Relaxed point defects in Bi4SnS7 (P-3m1)

Each is one defect in a periodic cell, named by the atoms that it adds and removes. Nearby atoms may have rearranged, and its site needn't be the most stable one. Unless it was free, the lattice is the bulk crystal's, which may come from another functional.

Sn in place of one Bi atom (Bi27S49Sn8, charge +1), relaxed in r2SCAN+rVV10:
84
Lattice="8.0553 6.9761 0 10.0691 -3.488 0 2.0138 3.488 -22.0852" pbc="T T T"
Sn 8.049 6.981 -22.051
Sn 12.076 6.977 -22.082
S 8.035 4.65 -20.388
S 16.122 4.662 -20.397
S 10.089 8.132 -20.392
S 14.094 8.137 -20.395
S 10.207 1.234 -20.303
S 12.075 4.498 -20.315
S 3.897 4.714 -20.298
Sn 12.07 2.303 -18.662
Bi 4.032 2.346 -18.515
Bi 8.077 2.298 -18.512
Bi 6.046 5.788 -18.509
Bi 10.09 5.81 -18.51
Bi 14.073 5.803 -18.51
Bi 18.114 5.809 -18.495
S 12.079 0.177 -17.213
S 10.238 3.368 -17.225
S 13.901 3.372 -17.244
S 6.078 3.479 -17.092
S 16.102 6.937 -17.086
S 8.07 6.951 -17.081
S 12.071 6.985 -17.09
S 16.087 4.649 -14.35
S 6.041 1.177 -14.331
S 10.062 1.174 -14.334
S 14.098 1.175 -14.335
S 8.074 4.651 -14.345
S 12.081 4.665 -14.335
S 10.065 8.174 -14.345
Bi 4.026 2.331 -12.899
Bi 8.056 2.325 -12.897
Bi 12.078 2.328 -12.903
Bi 6.042 5.809 -12.91
Bi 10.07 5.819 -12.905
Bi 14.089 5.814 -12.9
Bi 18.115 5.817 -12.909
S 8.053 -0.003 -11.04
S 12.072 -0.004 -11.049
S 6.039 3.488 -11.04
S 10.072 3.495 -11.049
S 14.1 3.48 -11.049
S 8.054 6.975 -11.045
S 12.081 6.975 -11.041
Bi 2.014 1.159 -9.191
Bi 6.041 1.158 -9.19
Bi 10.067 1.158 -9.189
Bi 14.095 1.157 -9.187
Bi 8.056 4.644 -9.19
Bi 12.079 4.644 -9.184
Bi 16.109 4.648 -9.188
S 10.067 -1.176 -7.754
S 4.027 2.309 -7.753
S 8.053 2.311 -7.754
S 6.04 5.796 -7.755
S 10.067 5.801 -7.751
S 14.095 5.798 -7.751
S 12.08 2.309 -7.748
S 4.036 0.016 -4.989
S 8.071 0.028 -4.988
S 12.084 0.002 -4.988
S 6.052 3.513 -4.998
S 10.055 3.52 -4.993
S 14.108 3.502 -4.994
S 8.052 7.004 -4.98
Bi 2.02 1.189 -3.574
Bi 6.037 1.184 -3.581
Bi 10.052 1.169 -3.579
Bi 14.113 1.176 -3.584
Bi 8.058 4.654 -3.569
Bi 12.089 4.658 -3.586
Bi 16.126 4.654 -3.569
S 10.071 -1.151 -1.689
S 4.038 2.32 -1.677
S 8.086 2.336 -1.68
S 16.086 2.352 -1.674
S 5.987 -1.131 -1.646
S 12.149 2.362 -1.624
S 10.081 5.75 -1.635
Sn 4.041 -0.002 -0.012
Sn 8.057 0.013 -0.011
Sn 12.1 -0.003 -0.014
Sn 14.087 3.482 -0.005
Sn 8.054 6.963 -0.006

Bi in place of one Sn atom (Bi65S112Sn15, charge +1), relaxed in r2SCAN+rVV10:
192
Lattice="16.1106 0 0 8.0553 13.9522 0 0 0 22.0852" pbc="T T T"
Sn 12.052 0 0
Sn 2.033 3.52 -0.002
Sn 12.085 6.976 -0.002
Sn 16.113 6.983 0.004
Sn 10.088 10.434 0.002
Sn 14.105 10.459 0.004
Sn 18.121 10.461 0.003
S 1.98 1.14 1.655
S 14.123 1.138 1.653
S 6.04 1.158 1.688
S 10.07 1.157 1.687
S 4.024 4.643 1.686
S 8.054 4.645 1.692
S 12.078 4.643 1.69
S 16.109 4.645 1.687
S 6.041 8.13 1.689
S 10.066 8.135 1.688
S 14.093 8.132 1.691
S 18.124 8.132 1.69
S 12.081 11.62 1.686
S 16.109 11.622 1.69
S 20.136 11.621 1.686
S 8.056 11.656 1.653
Bi 4.045 2.332 3.594
Bi 8.056 2.312 3.564
Bi 12.068 2.33 3.593
Bi 16.11 2.324 3.586
Bi 6.032 5.816 3.565
Bi 10.079 5.816 3.566
Bi 14.1 5.816 3.575
Bi 18.12 5.817 3.575
Bi 8.055 9.28 3.592
Bi 12.091 9.299 3.576
Bi 16.111 9.298 3.578
Bi 20.131 9.297 3.573
Bi 10.073 12.784 3.586
Bi 14.101 12.78 3.575
Bi 18.121 12.779 3.575
Bi 22.149 12.784 3.586
S 4.027 -0.001 4.991
S 2.013 3.481 4.991
S 6.027 3.476 4.995
S 10.076 3.477 4.993
S 14.09 3.481 4.992
S 4.025 6.97 4.989
S 8.051 6.983 4.994
S 12.08 6.971 4.99
S 16.107 6.97 4.994
S 6.039 10.455 4.992
S 10.063 10.457 4.992
S 14.094 10.46 4.994
S 18.122 10.458 4.993
S 8.051 13.946 4.994
S 16.107 13.948 4.989
S 20.134 13.948 4.992
S 2.017 1.163 7.76
S 6.046 1.16 7.761
S 10.073 1.16 7.761
S 14.101 1.163 7.76
S 8.058 4.649 7.757
S 16.114 4.649 7.759
S 4.03 4.65 7.76
S 12.087 4.65 7.76
S 6.044 8.138 7.761
S 10.074 8.138 7.76
S 14.1 8.138 7.76
S 18.128 8.138 7.76
S 8.059 11.626 7.761
S 12.086 11.625 7.76
S 16.114 11.626 7.76
S 20.142 11.625 7.76
Bi 4.03 2.325 9.188
Bi 8.058 2.325 9.188
Bi 12.086 2.325 9.188
Bi 16.113 2.325 9.187
Bi 6.043 5.814 9.188
Bi 10.073 5.814 9.188
Bi 14.101 5.814 9.188
Bi 18.126 5.814 9.188
Bi 8.058 9.303 9.188
Bi 12.086 9.302 9.188
Bi 16.113 9.302 9.188
Bi 20.14 9.302 9.188
Bi 10.072 12.791 9.187
Bi 14.099 12.789 9.188
Bi 18.128 12.789 9.188
Bi 22.155 12.791 9.187
S 0.001 0.001 11.041
S 4.028 0.001 11.041
S 8.056 0.001 11.041
S 12.084 0.001 11.041
S 2.015 3.488 11.041
S 6.043 3.489 11.04
S 10.069 3.489 11.04
S 14.098 3.489 11.041
S 4.028 6.977 11.041
S 8.056 6.976 11.039
S 12.083 6.977 11.04
S 16.111 6.977 11.042
S 6.042 10.465 11.041
S 10.07 10.465 11.041
S 14.098 10.464 11.041
S 18.125 10.464 11.042
Bi 2.012 1.163 12.895
Bi 6.039 1.164 12.894
Bi 10.068 1.165 12.894
Bi 14.095 1.163 12.895
Bi 4.027 4.651 12.894
Bi 8.054 4.652 12.894
Bi 12.081 4.651 12.894
Bi 16.109 4.65 12.894
Bi 6.041 8.14 12.895
Bi 10.066 8.139 12.894
Bi 14.094 8.139 12.893
Bi 18.124 8.139 12.894
Bi 8.054 11.628 12.895
Bi 12.081 11.628 12.894
Bi 16.109 11.628 12.894
Bi 20.137 11.628 12.894
S 4.025 2.328 14.322
S 8.053 2.328 14.321
S 12.081 2.328 14.322
S 16.108 2.327 14.321
S 6.04 5.815 14.322
S 10.067 5.815 14.322
S 14.094 5.815 14.321
S 18.124 5.815 14.321
S 8.054 9.304 14.323
S 12.08 9.302 14.321
S 16.108 9.304 14.324
S 20.137 9.303 14.321
S 10.067 12.791 14.322
S 14.095 12.793 14.321
S 18.121 12.793 14.32
S 22.15 12.791 14.321
S 0.007 0.005 17.085
S 4.036 0.003 17.088
S 8.061 0.005 17.091
S 12.088 0.002 17.089
S 2.02 3.497 17.086
S 6.048 3.494 17.086
S 10.077 3.492 17.087
S 14.106 3.496 17.089
S 4.034 6.981 17.09
S 8.063 6.982 17.087
S 12.09 6.981 17.092
S 16.117 6.969 17.087
S 6.045 10.47 17.087
S 10.081 10.469 17.089
S 14.092 10.474 17.087
S 18.139 10.475 17.085
Bi 2.021 1.168 18.492
Bi 6.048 1.174 18.505
Bi 10.068 1.172 18.506
Bi 14.097 1.167 18.493
Bi 4.038 4.654 18.506
Bi 8.06 4.654 18.502
Bi 12.079 4.653 18.507
Bi 16.115 4.672 18.487
Bi 6.049 8.135 18.504
Bi 10.069 8.136 18.506
Bi 14.09 8.136 18.516
Bi 18.137 8.138 18.515
Bi 8.058 11.626 18.493
Bi 12.102 11.62 18.487
Bi 16.113 11.641 18.516
Bi 20.124 11.619 18.485
S 4.034 2.331 20.394
S 8.061 2.33 20.39
S 12.089 2.331 20.394
S 16.114 2.293 20.428
S 6.047 5.82 20.389
S 10.077 5.82 20.39
S 14.105 5.818 20.393
S 18.129 5.819 20.392
S 8.06 9.307 20.393
S 12.092 9.308 20.391
S 16.117 9.307 20.388
S 20.145 9.309 20.391
S 10.044 12.815 20.426
S 14.1 12.796 20.393
S 18.129 12.793 20.39
S 22.187 12.808 20.423
Bi 0.005 0.001 22.08
Sn 4.064 0 22.082
Sn 8.058 -0.001 22.082
Sn 6.05 3.492 22.076
Sn 10.066 3.493 22.076
Sn 14.082 3.517 22.082
Sn 4.031 6.977 22.083
Sn 8.057 6.97 22.076
Sn 6.028 10.435 22.077
